Relaxed point defects in TaAlB4 (Immm)

Each is one defect in a periodic cell, named by the atoms that it adds and removes. Nearby atoms may have rearranged, and its site needn't be the most stable one. Unless it was free, the lattice is the bulk crystal's, which may come from another functional.

One interstitial H atom (Al3B12HTa3), relaxed in r2SCAN with the lattice free:
19
Lattice="0 5.1925 0.0281 -4.5087 -7.7702 3.441 4.5087 -7.7702 3.441" pbc="T T T"
Ta -0.024 0.063 0.035
H -0.024 3.444 0.362
B -0.024 -1.69 1.737
B -0.024 -3.431 1.789
B -1.527 -0.808 1.829
B 1.478 -0.808 1.829
B -1.529 0.908 1.803
B 1.481 0.908 1.803
Al -2.874 -5.217 3.43
Al 2.825 -5.217 3.43
Ta -1.542 -7.754 3.469
Ta 1.493 -7.754 3.469
Al -0.024 -5.128 3.503
B -1.528 -9.47 5.142
B 1.48 -9.47 5.142
B -1.518 -11.189 5.168
B 1.47 -11.189 5.168
B -0.024 -6.863 5.193
B -0.024 -8.575 5.252
